Relaxed point defects in CuIn5S8 (F-43m)

Each is one defect in a periodic cell, named by the atoms that it adds and removes. Nearby atoms may have rearranged, and its site needn't be the most stable one. Unless it was free, the lattice is the bulk crystal's, which may come from another functional.

One S vacancy (Cu4In20S31, charge +2), loosely relaxed in r2SCAN:
55
Lattice="0 10.729 0 -10.729 0 0 0 0 10.729" pbc="T T T"
Cu -5.285 5.44 0.083
S -6.696 1.214 1.211
S -9.515 4.035 1.211
S -1.215 6.632 1.253
S -4.098 9.516 1.253
In -4.012 1.44 1.427
S -1.352 1.374 1.37
In -1.385 4.005 1.373
In -9.292 6.72 1.429
In -6.726 9.344 1.373
S -9.356 9.38 1.372
S -4.001 4.019 1.457
S -6.712 6.727 1.455
In -9.171 1.56 1.567
In -2.705 8.026 2.68
S -9.517 1.213 4.041
In -1.387 1.375 3.995
S -4.005 1.451 4.006
In -3.67 4.009 4.017
S -1.199 4.012 4
S -9.281 6.725 4.009
In -6.723 7.06 4.015
In -9.355 9.345 3.997
S -6.718 9.532 4.002
S -4.164 6.567 4.13
S -1.281 9.451 4.123
Cu -5.297 0.103 5.376
Cu -10.625 5.426 5.38
S -1.212 1.261 6.621
S -4.155 4.131 6.577
S -6.599 6.577 6.576
S -9.47 9.517 6.622
In -9.286 1.444 6.715
S -6.707 1.455 6.713
S -9.275 4.022 6.713
S -1.336 6.734 6.726
S -3.997 9.396 6.725
In -3.926 6.805 6.791
In -1.399 9.332 6.779
In -6.715 4.015 7.066
In -2.696 2.673 8.037
In -8.057 8.034 8.037
In -6.734 1.381 9.337
In -9.349 3.997 9.338
In -1.399 6.783 9.323
In -3.946 9.332 9.323
S -9.358 1.373 9.376
S -1.273 4.127 9.447
S -3.995 6.736 9.384
S -1.347 9.382 9.378
S -6.601 9.456 9.447
S -4.109 1.256 9.511
S -6.713 4.016 9.541
S -9.475 6.623 9.512
Cu -10.725 0.004 10.722

One S vacancy (Cu4In20S31, charge -2), relaxed in r2SCAN:
55
Lattice="0 10.729 0 -10.729 0 0 0 0 10.729" pbc="T T T"
Cu -5.357 5.369 0.097
S -6.64 1.291 1.203
S -9.44 4.091 1.204
S -1.292 6.608 1.182
S -4.122 9.44 1.182
In -4.022 1.303 1.327
S -1.386 1.374 1.282
In -1.311 4.002 1.332
In -9.43 6.709 1.327
S -9.356 9.344 1.283
In -6.729 9.422 1.33
S -3.958 3.943 1.367
S -6.788 6.773 1.361
In -3.114 7.617 3.038
In -7.604 3.126 3.061
In -1.29 1.291 3.865
In -7.013 6.992 3.943
In -9.435 9.436 3.868
S -9.442 1.285 4.04
S -3.985 1.254 3.981
In -3.735 3.713 3.956
S -1.268 3.965 3.978
S -9.472 6.742 3.981
S -6.762 9.459 3.978
S -1.267 9.46 4.059
S -5.268 5.461 4.63
Cu -5.363 0.007 5.41
Cu -10.723 5.366 5.411
S -1.223 1.228 6.566
In -9.298 1.431 6.635
In -1.422 9.307 6.648
S -9.501 9.506 6.567
S -6.692 1.468 6.67
S -9.263 4.037 6.672
S -3.977 3.96 6.748
S -1.468 6.689 6.666
S -6.768 6.752 6.749
S -4.04 9.263 6.667
In -6.641 4.091 6.799
In -4.081 6.652 6.784
In -2.569 2.551 8.122
In -8.177 8.159 8.123
S -9.369 1.36 9.274
In -6.775 1.446 9.337
In -9.285 3.953 9.34
In -1.455 6.756 9.33
In -3.972 9.275 9.333
S -1.374 9.355 9.271
S -4.121 1.183 9.416
S -6.69 4.039 9.379
S -1.196 4.098 9.423
S -9.548 6.608 9.415
S -4.053 6.676 9.373
S -6.631 9.536 9.422
Cu -10.723 0.007 10.653

One S vacancy (Cu4In20S31, charge +1, atomic moments summing to 0.7 μB), loosely relaxed in r2SCAN:
55
Lattice="0 10.729 0 -10.729 0 0 0 0 10.729" pbc="T T T"
Cu -5.281 5.447 0.096
S -6.64 1.213 1.22
S -9.516 4.091 1.219
S -1.227 6.627 1.251
S -4.102 9.504 1.25
In -4.02 1.443 1.434
S -1.389 1.37 1.356
In -1.38 4 1.368
In -9.288 6.712 1.435
S -9.36 9.342 1.357
In -6.73 9.35 1.367
S -3.994 4.042 1.463
S -6.689 6.735 1.462
In -9.163 1.569 1.565
In -2.726 8.005 2.658
In -1.377 1.373 3.983
S -3.991 1.46 4.04
In -3.661 4.009 4.019
S -1.191 4.021 4.007
S -9.271 6.739 4.042
In -6.721 7.068 4.018
In -9.358 9.353 3.985
S -6.71 9.538 4.007
S -9.514 1.217 4.084
S -4.165 6.565 4.144
S -1.293 9.438 4.109
Cu -5.289 0.102 5.397
Cu -10.626 5.439 5.4
S -1.231 1.261 6.61
S -4.156 4.141 6.578
S -6.589 6.575 6.577
S -9.469 9.499 6.611
In -9.285 1.445 6.705
S -6.684 1.459 6.727
S -9.271 4.045 6.727
S -1.343 6.736 6.727
S -3.995 9.388 6.726
In -3.927 6.804 6.799
In -1.396 9.335 6.77
In -6.716 4.014 7.08
In -2.715 2.657 8.015
In -8.073 8.015 8.016
S -9.366 1.365 9.333
In -6.74 1.373 9.348
In -9.357 3.991 9.349
In -1.395 6.783 9.325
In -3.947 9.335 9.325
S -1.29 4.121 9.433
S -3.993 6.737 9.389
S -6.609 9.44 9.432
S -1.352 9.378 9.368
S -4.114 1.253 9.485
S -9.478 6.616 9.486
S -6.711 4.019 9.554
Cu -10.728 0.002 10.709

One In vacancy (Cu4In19S32, charge -3), loosely relaxed in r2SCAN:
55
Lattice="0 10.729 0 -10.729 0 0 0 0 10.729" pbc="T T T"
S -6.591 1.209 1.218
S -9.518 4.138 1.216
S -1.274 6.636 1.232
S -4.091 9.454 1.233
S -1.415 1.344 1.335
S -3.963 4.018 1.337
S -6.711 6.767 1.342
S -9.384 9.314 1.336
In -4.055 1.412 1.415
In -1.323 3.949 1.409
In -9.316 6.674 1.414
In -6.779 9.404 1.409
In -2.686 8.042 2.685
In -1.309 1.42 3.934
In -4.05 3.941 3.945
In -6.785 6.675 3.945
In -9.308 9.417 3.935
S -3.958 1.339 4.016
S -1.41 4.022 4.015
S -9.386 6.771 4.015
S -6.709 9.314 4.014
S -9.497 1.229 4.126
S -6.587 4.138 4.147
S -4.097 6.63 4.125
S -1.265 9.464 4.112
Cu -5.361 0.011 5.357
Cu -10.719 5.365 5.353
S -1.266 1.243 6.619
S -4.09 4.125 6.632
S -6.602 6.638 6.632
S -9.483 9.461 6.62
In -9.309 1.419 6.665
In -6.777 3.95 6.681
S -1.362 6.733 6.723
S -3.995 9.367 6.724
S -6.709 1.342 6.768
S -9.382 4.018 6.768
In -3.959 6.769 6.762
In -1.396 9.331 6.756
In -2.684 2.672 8.043
In -8.055 8.042 8.044
S -9.386 1.339 9.316
S -6.711 4.015 9.315
In -1.403 6.767 9.319
In -3.96 9.325 9.321
In -6.786 1.411 9.409
In -9.315 3.94 9.409
S -4.002 6.726 9.359
S -1.363 9.364 9.354
S -6.603 9.455 9.449
S -4.097 1.233 9.455
S -1.274 4.123 9.451
S -9.496 6.629 9.454
Cu -10.722 0.006 10.717
Cu -5.35 5.37 10.723

One interstitial S atom (Cu4In20S33, charge -2), relaxed in r2SCAN:
57
Lattice="0 10.729 0 -10.729 0 0 0 0 10.729" pbc="T T T"
Cu -10.708 0.016 0.008
In -3.963 1.593 1.029
S -6.737 1.279 1.1
S -3.975 4.187 1.222
S -9.47 4.152 1.254
S -1.222 6.635 1.303
S -6.731 6.796 1.347
S -4.134 9.587 1.305
S -1.394 1.344 1.389
In -1.37 3.955 1.351
In -9.314 6.804 1.396
S -9.365 9.392 1.376
In -6.774 9.4 1.376
In -8.01 2.716 2.619
In -2.637 8.166 2.625
S -4.737 1.822 3.461
In -3.996 4.243 3.816
In -1.277 1.31 3.976
S -1.401 3.95 3.96
S -9.382 6.717 4.004
In -6.79 6.817 3.95
In -9.313 9.308 3.976
S -6.749 9.377 4.019
S -9.396 1.258 4.083
S -6.72 4.252 4.055
S -4.104 6.78 4.098
S -1.14 9.374 4.16
S -3.674 0.599 4.624
Cu -10.717 5.359 5.357
Cu -5.559 10.349 5.719
S -4.155 4.121 6.481
S -1.118 1.167 6.633
S -6.622 6.619 6.601
S -9.437 9.413 6.638
S -6.75 1.319 6.687
S -9.331 3.977 6.708
In -6.736 3.967 6.707
In -9.318 1.323 6.803
S -1.348 6.709 6.764
In -1.361 9.316 6.844
In -3.989 6.659 6.861
S -3.993 9.189 6.882
In -1.609 3.709 6.967
In -7.98 8.048 8.066
S -4.088 1.262 9.308
In -6.667 1.407 9.254
In -9.308 3.96 9.35
S -6.727 4.034 9.325
S -9.33 1.358 9.376
In -1.382 6.737 9.41
S -3.976 6.751 9.435
S -1.319 9.334 9.442
In -3.923 9.401 9.429
S -1.184 4.141 9.51
S -9.437 6.633 9.486
S -6.6 9.473 9.491
Cu -5.458 5.453 10.661

One interstitial Cu atom (Cu5In20S32, charge +1), relaxed in r2SCAN:
57
Lattice="0 10.729 0 -10.729 0 0 0 0 10.729" pbc="T T T"
Cu -10.727 0.017 0.005
Cu -5.35 5.387 0.004
S -6.62 1.272 1.262
S -9.498 4.142 1.257
S -1.253 6.627 1.261
S -6.729 6.76 1.338
S -4.136 9.504 1.263
In -3.955 1.422 1.421
S -1.369 1.374 1.37
S -4.031 4.023 1.378
In -1.432 3.971 1.407
In -9.323 6.78 1.395
S -9.388 9.372 1.387
In -6.801 9.375 1.399
In -8.083 2.68 2.682
In -2.678 8.08 2.68
In -6.629 6.904 3.864
S -4.03 1.383 4.022
In -1.43 1.415 3.962
In -3.957 3.966 3.957
S -1.383 4.013 3.997
S -9.426 6.759 4.012
In -9.337 9.368 3.978
S -6.739 9.425 4.007
S -9.504 1.27 4.143
S -6.662 4.132 4.116
S -4.095 6.622 4.144
S -1.259 9.506 4.135
Cu -0.167 5.465 5.299
Cu -5.348 0.022 5.368
Cu -8.244 5.367 5.447
S -1.262 1.269 6.62
S -4.086 4.153 6.618
S -6.662 6.665 6.641
S -9.501 9.503 6.622
S -4.03 9.389 6.744
S -6.737 1.34 6.752
In -9.333 1.403 6.785
S -9.486 4.002 6.758
In -3.955 6.811 6.801
S -1.385 6.778 6.755
In -1.434 9.368 6.792
In -6.609 3.851 6.9
In -2.68 2.676 8.093
In -8.082 8.096 8.096
In -3.962 9.344 9.345
S -9.395 1.382 9.381
In -6.812 1.404 9.37
In -9.339 3.978 9.352
S -6.741 4.016 9.412
S -4.029 6.742 9.382
In -1.431 6.804 9.352
S -1.375 9.395 9.384
S -4.145 1.263 9.503
S -1.263 4.147 9.503
S -9.504 6.624 9.498
S -6.621 9.511 9.504

One interstitial In atom (Cu4In21S32, charge +3), loosely relaxed in r2SCAN:
57
Lattice="0 10.729 0 -10.729 0 0 0 0 10.729" pbc="T T T"
S -9.474 4.147 1.225
S -1.202 6.612 1.229
S -6.588 1.307 1.289
S -1.326 1.355 1.342
In -1.417 3.944 1.333
S -4.006 4.02 1.332
In -9.291 6.78 1.287
S -6.728 6.768 1.29
S -9.318 9.349 1.283
S -4.05 9.493 1.283
In -3.918 1.424 1.405
In -6.69 9.396 1.502
In -8.057 2.702 2.704
In -2.656 8.027 2.702
In -9.321 9.358 3.845
In -1.431 1.337 3.928
In -4.027 3.92 3.914
S -1.456 3.908 3.907
In -6.724 6.775 3.853
S -4.019 1.333 4.003
S -9.389 6.701 3.965
S -6.749 9.343 4.046
S -9.482 1.229 4.138
S -4.128 6.601 4.138
S -6.641 4.173 4.161
S -1.188 9.445 4.157
Cu -0.289 5.18 5.232
Cu -5.354 0.001 5.359
S -1.202 1.247 6.597
S -4.111 4.149 6.594
In -9.44 6.597 6.564
S -9.376 3.977 6.706
S -6.817 6.667 6.67
S -1.38 6.713 6.709
S -9.431 9.268 6.66
S -4.042 9.348 6.744
In -9.291 1.309 6.758
S -6.729 1.308 6.753
In -6.704 3.875 6.773
In -4.026 6.779 6.761
In -1.475 9.383 6.772
In -2.664 2.694 8.033
In -7.8 8.317 8.358
S -9.34 1.294 9.333
S -6.75 4.051 9.337
S -9.449 6.646 9.279
S -4.059 6.737 9.335
S -1.307 9.342 9.339
In -6.716 1.509 9.376
In -9.324 3.86 9.355
S -1.197 4.16 9.435
In -1.49 6.77 9.367
In -3.851 9.359 9.363
S -4.066 1.282 9.486
S -6.416 9.668 9.645
Cu -5.365 5.379 10.709
Cu -10.704 10.726 10.71

One interstitial In atom (Cu4In21S32, charge +1), loosely relaxed in r2SCAN:
57
Lattice="0 10.729 0 -10.729 0 0 0 0 10.729" pbc="T T T"
S -6.652 1.19 1.239
S -9.548 4.038 1.233
S -1.326 6.544 1.234
In -6.866 9.226 1.179
S -4.173 9.44 1.24
S -1.407 1.312 1.343
S -4.052 3.955 1.343
S -6.802 6.633 1.254
S -9.459 9.29 1.254
In -4 1.361 1.359
In -1.465 3.899 1.394
In -9.417 6.675 1.407
In -8.065 2.656 2.653
In -2.708 8.028 2.654
S -6.859 9.233 3.746
In -6.848 6.632 3.807
In -9.461 9.244 3.805
In -1.384 1.404 3.93
In -3.961 3.979 3.93
S -3.96 1.404 3.978
S -1.378 3.986 3.982
S -9.437 6.656 3.989
S -9.479 1.178 4.117
S -6.635 4.059 4.1
S -4.186 6.613 4.116
S -1.303 9.457 4.1
Cu -0.062 5.31 5.359
Cu -4.681 0.681 5.929
In -6.547 9.548 6.25
S -1.292 1.228 6.595
S -4.137 4.072 6.595
S -6.656 6.617 6.577
S -9.475 9.439 6.58
S -9.421 3.986 6.719
S -1.38 6.676 6.721
In -9.431 1.428 6.752
S -6.688 1.475 6.757
In -6.827 4.062 6.776
In -3.937 6.663 6.752
In -1.302 9.269 6.777
S -3.888 9.407 6.758
In -2.687 2.678 8.042
In -8.188 7.902 8.146
S -9.398 1.289 9.334
In -9.383 3.867 9.326
S -4.074 6.694 9.333
In -1.496 6.713 9.329
In -6.801 1.452 9.381
S -6.78 4.005 9.37
In -3.913 9.292 9.38
S -1.359 9.315 9.372
S -6.637 9.453 9.384
S -4.153 1.211 9.457
S -1.287 4.077 9.495
S -9.597 6.495 9.504
Cu -5.376 5.292 10.711
Cu -0.071 10.718 10.712

One interstitial In atom (Cu4In21S32, charge +2, atomic moments summing to 0.7 μB), loosely relaxed in r2SCAN:
57
Lattice="0 10.729 0 -10.729 0 0 0 0 10.729" pbc="T T T"
S -6.655 1.174 1.224
S -9.535 4.027 1.244
S -1.336 6.558 1.245
S -6.802 6.652 1.238
In -6.864 9.231 1.177
S -9.442 9.291 1.238
S -4.19 9.438 1.223
S -1.409 1.315 1.344
In -3.996 1.367 1.349
S -4.049 3.954 1.345
In -1.461 3.904 1.395
In -9.421 6.67 1.422
In -8.073 2.63 2.673
In -2.733 8.02 2.673
In -6.851 6.654 3.797
In -9.44 9.241 3.796
S -6.836 9.258 3.815
In -1.383 1.411 3.926
In -3.953 3.981 3.927
S -3.953 1.411 3.957
S -1.369 3.994 3.988
S -9.431 6.661 3.989
S -9.482 1.159 4.134
S -6.64 4.08 4.113
S -4.204 6.61 4.134
S -1.284 9.452 4.114
Cu -0.04 5.328 5.356
Cu -4.694 0.667 5.89
In -6.548 9.547 6.273
S -1.286 1.201 6.597
S -4.163 4.08 6.598
S -6.66 6.724 6.587
S -9.367 9.432 6.588
S -6.692 1.428 6.739
S -9.404 3.998 6.72
S -1.366 6.691 6.722
S -3.936 9.401 6.738
In -9.428 1.439 6.755
In -6.83 4.074 6.77
In -3.925 6.665 6.756
In -1.291 9.265 6.77
In -2.711 2.653 8.043
In -8.246 7.845 8.227
S -9.39 1.285 9.327
In -9.392 3.849 9.333
S -6.781 4.025 9.349
S -4.078 6.701 9.327
In -1.514 6.704 9.335
S -1.34 9.314 9.35
S -6.642 9.451 9.312
In -6.801 1.464 9.365
In -3.903 9.289 9.363
S -4.168 1.195 9.456
S -1.301 4.064 9.483
S -9.641 6.451 9.547
Cu -5.366 5.303 10.702
Cu -0.059 10.728 10.702

S in place of one Cu atom (Cu3In20S33, charge +3), loosely relaxed in r2SCAN:
56
Lattice="0 10.729 0 -10.729 0 0 0 0 10.729" pbc="T T T"
S -10.403 10.696 0.017
S -6.575 1.234 1.229
S -9.495 4.068 1.232
S -1.212 6.661 1.208
S -9.247 9.488 1.233
S -3.991 9.511 1.216
In -3.983 1.471 1.449
S -4.063 4.061 1.383
In -9.316 6.628 1.399
S -6.762 6.756 1.356
In -6.518 9.308 1.416
S -1.434 1.54 1.518
In -1.481 4.09 1.465
In -8.007 2.677 2.671
In -2.679 8.01 2.714
S -9.497 1.232 4.049
In -4.007 3.973 3.978
S -1.392 4.066 4.049
S -9.397 6.758 3.966
In -6.789 6.761 3.966
S -6.761 9.37 3.969
S -4.068 1.368 4.052
In -1.477 1.48 4.062
S -6.65 4.128 4.135
S -4.158 6.615 4.116
In -9.316 9.325 4.096
S -1.213 9.518 4.062
Cu -0.008 5.381 5.348
Cu -5.43 0.008 5.36
S -1.221 1.222 6.635
In -9.328 1.394 6.595
S -4.154 4.111 6.621
S -6.648 6.593 6.6
In -1.478 9.263 6.633
S -1.392 6.679 6.665
S -4.06 9.348 6.672
S -9.493 9.494 6.654
S -6.775 1.345 6.77
S -9.396 3.95 6.775
In -6.785 3.956 6.773
In -4.006 6.753 6.76
In -2.672 2.707 8.016
In -8.007 8.057 8.05
In -1.467 6.661 9.248
S -1.423 9.211 9.188
In -6.55 1.395 9.329
In -9.33 4.12 9.333
In -3.978 9.28 9.263
S -6.777 3.955 9.383
S -4.059 6.676 9.364
S -9.334 1.194 9.525
S -4.008 1.226 9.499
S -1.22 4.086 9.504
S -9.495 6.671 9.491
S -6.574 9.495 9.494
Cu -5.429 5.367 10.722

S in place of one Cu atom (Cu3In20S33, charge +1), loosely relaxed in r2SCAN:
56
Lattice="0 10.729 0 -10.729 0 0 0 0 10.729" pbc="T T T"
S -10.126 0.429 0.47
S -6.617 1.226 1.236
S -9.515 4.074 1.235
S -1.226 6.669 1.214
S -4.031 9.511 1.22
S -9.134 9.283 1.297
In -4.057 1.482 1.416
S -1.516 1.575 1.388
S -4.089 4.066 1.383
In -1.51 4.114 1.449
In -9.288 6.643 1.372
S -6.713 6.685 1.366
In -6.557 9.256 1.451
In -8.047 2.67 2.662
In -2.689 8.03 2.711
S -9.519 1.216 4.04
S -4.061 1.362 4.017
In -1.473 1.457 3.969
In -3.999 3.954 3.993
S -1.396 4.04 4.031
S -9.395 6.706 3.972
In -6.796 6.74 3.98
In -9.289 9.293 3.973
S -6.713 9.345 4.021
S -6.655 4.097 4.144
S -4.149 6.602 4.116
S -1.215 9.513 4.062
Cu -10.725 5.349 5.357
Cu -5.397 10.726 5.361
S -1.259 1.235 6.593
In -9.358 1.35 6.615
S -4.158 4.096 6.624
S -6.645 6.576 6.612
S -9.489 9.457 6.594
S -6.79 1.33 6.749
S -1.385 6.683 6.657
In -1.456 9.276 6.704
S -4.05 9.35 6.659
S -9.411 3.928 6.759
In -6.803 3.935 6.788
In -3.985 6.751 6.762
In -2.673 2.695 8.043
In -8.025 8.057 8.054
In -1.44 6.772 9.241
In -3.944 9.291 9.246
S -1.415 9.306 9.233
In -6.669 1.405 9.323
In -9.332 4.008 9.338
S -4.042 6.689 9.349
S -9.347 1.265 9.426
S -6.757 3.983 9.383
S -4.092 1.239 9.471
S -1.245 4.135 9.485
S -9.489 6.611 9.456
S -6.576 9.481 9.485
Cu -5.385 5.374 10.717

S in place of one Cu atom (Cu3In20S33, charge +2, atomic moments summing to 0.7 μB), loosely relaxed in r2SCAN:
56
Lattice="0 10.729 0 -10.729 0 0 0 0 10.729" pbc="T T T"
S -10.222 10.669 0.006
S -6.579 1.234 1.235
S -9.501 4.078 1.249
S -1.22 6.658 1.21
S -3.993 9.512 1.213
S -9.148 9.435 1.305
S -4.078 4.081 1.39
In -9.312 6.658 1.387
S -6.746 6.734 1.363
In -6.494 9.287 1.439
In -4 1.492 1.459
S -1.483 1.531 1.479
In -1.491 4.065 1.457
In -8.016 2.673 2.675
In -2.681 8.015 2.71
In -1.477 1.475 4.016
In -3.997 3.973 3.985
S -1.393 4.062 4.044
S -9.4 6.759 3.969
In -6.798 6.756 3.97
S -6.745 9.364 3.992
S -9.503 1.244 4.069
S -4.075 1.376 4.059
S -6.654 4.125 4.138
S -4.159 6.613 4.113
In -9.312 9.343 4.073
S -1.221 9.516 4.069
Cu -5.427 0.004 5.357
Cu -10.728 5.373 5.353
S -1.234 1.228 6.618
In -9.332 1.372 6.649
S -4.159 4.102 6.624
S -6.653 6.589 6.602
S -4.085 9.336 6.646
S -1.393 6.68 6.665
In -1.497 9.268 6.656
S -9.505 9.481 6.652
S -6.765 1.35 6.753
S -9.405 3.946 6.785
In -6.8 3.955 6.773
In -3.997 6.74 6.754
In -2.672 2.701 8.026
In -8.018 8.052 8.052
S -1.493 9.247 9.189
In -4.007 9.265 9.234
In -6.559 1.414 9.314
S -4.077 6.665 9.35
In -1.479 6.709 9.251
S -6.766 3.975 9.377
In -9.332 4.082 9.359
S -4.032 1.231 9.494
S -9.259 1.27 9.464
S -1.234 4.108 9.498
S -9.506 6.663 9.485
S -6.583 9.491 9.493
Cu -5.426 5.369 10.725

S in place of one In atom (Cu4In19S33, charge +1), loosely relaxed in r2SCAN:
56
Lattice="0 10.729 0 -10.729 0 0 0 0 10.729" pbc="T T T"
S -6.609 1.25 1.242
S -9.478 4.12 1.241
S -1.261 6.609 1.232
S -4.12 9.471 1.232
S -1.378 1.352 1.344
S -9.377 9.351 1.343
In -3.972 1.423 1.418
In -1.405 3.947 1.395
S -4.001 4.032 1.356
S -6.701 6.726 1.355
In -9.309 6.757 1.416
In -6.782 9.322 1.396
In -8.041 2.689 2.695
In -2.709 8.021 2.688
In -1.411 1.4 3.94
In -9.33 9.319 3.938
S -4.005 1.367 4.029
In -3.945 4.003 3.984
S -1.363 3.99 3.986
S -9.366 6.724 4.028
In -6.73 6.786 3.985
S -6.738 9.369 3.988
S -9.485 1.244 4.116
S -6.592 4.137 4.13
S -1.253 9.477 4.113
S -4.089 6.643 4.181
Cu -0.04 5.365 5.353
Cu -5.364 10.697 5.352
S -1.262 1.238 6.6
S -4.066 4.196 6.648
S -6.534 6.665 6.648
S -9.491 9.469 6.6
S -6.701 1.373 6.722
S -9.357 4.029 6.722
S -1.532 6.699 6.703
S -4.03 9.194 6.704
In -1.383 9.344 6.746
In -9.311 1.42 6.751
In -6.725 4.003 6.778
S -3.874 6.859 6.894
In -2.695 2.685 8.033
In -8.045 8.035 8.035
S -4.029 6.701 9.198
S -9.382 1.349 9.347
In -6.787 1.399 9.315
In -9.331 3.945 9.313
In -1.372 6.763 9.344
S -1.381 9.346 9.335
In -3.963 9.361 9.344
S -6.741 3.989 9.357
S -4.123 1.24 9.468
S -1.246 4.128 9.473
S -9.49 6.608 9.469
S -6.601 9.484 9.474
Cu -0.002 0 10.707
Cu -5.36 5.37 10.654

Cu in place of one S atom (Cu5In20S31, charge +1), loosely relaxed in r2SCAN:
56
Lattice="0 10.729 0 -10.729 0 0 0 0 10.729" pbc="T T T"
S -6.643 1.226 1.248
S -9.503 4.087 1.247
S -1.293 6.577 1.241
S -4.152 9.438 1.241
S -1.426 1.35 1.335
S -9.379 9.305 1.335
In -4.041 1.353 1.423
In -1.338 3.927 1.395
S -4.052 3.983 1.387
In -9.376 6.689 1.423
S -6.748 6.678 1.386
In -6.803 9.392 1.395
Cu -5.874 4.856 2.48
In -2.708 8.022 2.675
In -7.706 3.024 2.931
In -1.339 1.379 3.91
In -9.35 9.39 3.911
S -4.008 1.362 4.021
S -1.3 3.994 3.994
S -9.368 6.722 4.022
S -6.735 9.431 3.994
S -9.425 1.304 4.073
In -3.786 3.892 4.069
S -4.185 6.545 4.101
In -6.839 6.944 4.068
S -1.263 9.467 4.101
Cu -5.355 0.037 5.371
Cu -10.693 5.374 5.371
S -1.244 1.243 6.57
S -4.177 4.103 6.607
S -6.626 6.553 6.607
S -9.488 9.485 6.57
In -9.311 1.419 6.691
S -6.711 1.413 6.711
S -9.317 4.019 6.71
S -1.375 6.709 6.701
S -4.022 9.354 6.701
In -3.953 6.776 6.769
In -1.409 9.321 6.764
In -6.764 3.965 7.002
In -2.703 2.61 8.041
In -8.12 8.027 8.041
S -9.404 1.326 9.319
In -1.417 6.763 9.305
In -3.967 9.313 9.305
In -6.825 1.343 9.358
In -9.386 3.905 9.358
S -4.024 6.706 9.354
S -1.376 9.354 9.357
S -4.157 1.218 9.476
S -6.769 3.961 9.483
S -1.3 4.097 9.462
S -9.512 6.574 9.477
S -6.632 9.43 9.462
Cu -0.001 0 10.711
Cu -5.357 5.373 10.69

Cu in place of one S atom (Cu5In20S31, charge +3), loosely relaxed in r2SCAN:
56
Lattice="0 10.729 0 -10.729 0 0 0 0 10.729" pbc="T T T"
Cu -10.302 0.433 0.289
S -1.278 6.605 1.074
S -4.125 9.448 1.083
S -6.606 1.224 1.19
S -9.503 4.121 1.19
S -1.36 1.376 1.331
S -3.988 3.957 1.291
S -6.772 6.742 1.289
S -9.36 9.369 1.332
In -3.986 1.367 1.367
In -1.399 3.978 1.408
In -9.36 6.742 1.362
In -6.758 9.332 1.413
In -2.84 7.884 2.518
In -8.055 2.674 2.603
Cu -0.064 10.67 2.659
In -4.046 3.928 3.869
In -6.797 6.681 3.865
S -1.376 9.327 3.9
S -4.03 1.32 3.962
S -1.41 4.092 3.995
S -9.402 6.683 3.959
S -6.646 9.32 3.998
S -9.477 1.249 4.075
In -1.523 1.599 4.112
S -6.648 4.078 4.067
S -4.186 6.543 4.068
In -9.145 9.189 4.117
Cu -5.357 -0.001 5.351
Cu 0 5.371 5.354
In -1.51 9.223 6.38
S -4.146 4.071 6.542
S -6.656 6.58 6.542
S -1.269 1.109 6.623
S -9.621 9.46 6.627
S -6.745 1.329 6.681
In -9.327 1.401 6.746
In -6.8 3.927 6.714
S -9.398 3.984 6.682
In -4.035 6.695 6.701
S -1.406 6.711 6.698
S -4.019 9.323 6.702
In -2.791 2.589 7.97
In -8.137 7.939 7.969
In -1.512 6.364 9.2
In -4.361 9.212 9.21
S -9.313 1.413 9.323
In -6.739 1.451 9.272
In -9.27 3.986 9.274
S -6.688 4.035 9.312
S -4.025 6.701 9.314
S -4.121 1.098 9.433
S -1.271 3.906 9.432
S -9.627 6.605 9.43
S -6.819 9.457 9.431
Cu -5.362 5.367 10.709

Cu in place of one S atom (Cu5In20S31, charge -1), loosely relaxed in r2SCAN:
56
Lattice="0 10.729 0 -10.729 0 0 0 0 10.729" pbc="T T T"
S -4.05 3.976 1.21
S -1.285 6.628 1.212
S -6.754 6.68 1.211
S -4.102 9.445 1.212
S -6.649 1.165 1.258
S -1.442 1.375 1.321
S -9.565 4.081 1.259
S -9.354 9.288 1.321
In -4.066 1.367 1.404
In -1.414 3.987 1.416
In -9.364 6.664 1.405
In -6.743 9.316 1.415
Cu -5.639 5.091 2.579
In -2.614 8.116 2.706
In -7.641 3.088 3.145
In -1.348 1.416 3.915
In -9.315 9.381 3.915
S -4.013 1.301 4.005
S -1.453 3.999 4.031
S -9.427 6.716 4.006
S -4.037 6.693 4.031
S -6.731 9.277 4.03
S -9.498 1.232 4.09
In -4.032 3.878 4.121
In -6.85 6.699 4.121
S -1.186 9.543 4.11
Cu -0.004 5.359 5.355
Cu -5.37 10.726 5.355
S -1.275 1.276 6.606
S -9.454 9.455 6.606
In -9.332 1.397 6.673
S -6.725 1.399 6.704
S -9.332 4.005 6.705
S -4.185 4.119 6.698
S -6.61 6.545 6.698
S -1.361 6.741 6.697
In -3.931 6.799 6.674
S -3.988 9.369 6.698
In -1.379 9.351 6.746
In -6.775 3.957 7.012
In -2.714 2.623 8.07
In -8.107 8.015 8.071
S -9.421 1.308 9.305
S -4.006 6.725 9.288
In -1.419 6.769 9.302
In -3.961 9.312 9.302
S -1.367 9.362 9.332
In -6.838 1.314 9.399
In -9.416 3.892 9.399
S -1.313 4.112 9.445
S -6.618 9.417 9.445
S -4.165 1.21 9.453
S -6.803 3.928 9.494
S -9.52 6.565 9.453
Cu -5.348 5.383 10.595
Cu 0.001 0.002 10.721
